Relaxed structures from a DFT study of the gas-phase silylation Cu(hfac)(vtms) + SiH4 → Cu(SiH3)(vtms) + Hhfac; Hhfac: hexafluoroacetylacetone (enol), hfac: hexafluoroacetylacetonate, vtms: vinyltrimethylsilane, SiC5H12

They can include metastable forms and fragments. Learned potentials proposed many of the starting structures.

A free molecule (5 C, 1 Cu, 15 H and 2 Si atoms, singlet), relaxed in ωB97X-D3(BJ):
23
pbc="F F F"
Cu 0.382 1.855 -0.398
C -0.287 0.878 -2.213
H 0.668 0.419 -2.499
H -0.675 1.643 -2.896
C -1.004 0.42 -1.149
H -1.996 0.868 -0.989
Si -0.491 -1.015 -0.029
C 1.318 -1.378 -0.318
H 1.949 -0.513 -0.058
H 1.634 -2.223 0.315
H 1.522 -1.655 -1.365
C -1.548 -2.487 -0.491
H -1.307 -3.35 0.149
H -1.383 -2.783 -1.539
H -2.62 -2.264 -0.365
C -0.805 -0.514 1.741
H -0.577 -1.351 2.421
H -1.86 -0.236 1.893
H -0.18 0.343 2.035
Si 1.572 3.096 1.121
H 1.101 4.505 1.324
H 3.033 3.238 0.811
H 1.555 2.505 2.502

The products' complex (10 C, 1 Cu, 6 F, 17 H, 2 O and 2 Si atoms, singlet), relaxed in ωB97X-D3(BJ):
38
pbc="F F F"
Cu -0.689 -0.3 1.299
C -2.411 -1.614 1.156
H -2.131 -2.589 1.573
H -3.106 -1.014 1.757
C -2.027 -1.223 -0.092
H -1.397 -1.92 -0.661
Si -2.589 0.365 -0.945
C -3.813 -0.109 -2.276
H -4.699 -0.602 -1.846
H -4.154 0.785 -2.824
H -3.361 -0.799 -3.006
C -1.088 1.177 -1.704
H -0.593 0.492 -2.412
H -1.378 2.083 -2.258
H -0.356 1.473 -0.936
C -3.381 1.482 0.326
H -2.668 1.756 1.121
H -4.259 1.013 0.796
H -3.719 2.414 -0.154
O 2.485 0.813 -1.443
C 3.238 0.488 -0.417
C 3.077 -0.622 0.357
H 3.729 -0.804 1.208
C 1.992 -1.513 0.044
O 1.203 -1.355 -0.89
C 1.844 -2.804 0.89
F 2.548 -3.791 0.308
F 2.302 -2.646 2.138
F 0.563 -3.191 0.957
C 4.377 1.484 -0.195
F 5.027 1.233 0.948
F 5.259 1.388 -1.206
F 3.92 2.738 -0.16
Si 0.816 1.097 2.321
H 1.513 2.018 1.358
H 0.197 2.03 3.318
H 1.945 0.456 3.072
H 1.785 0.11 -1.52
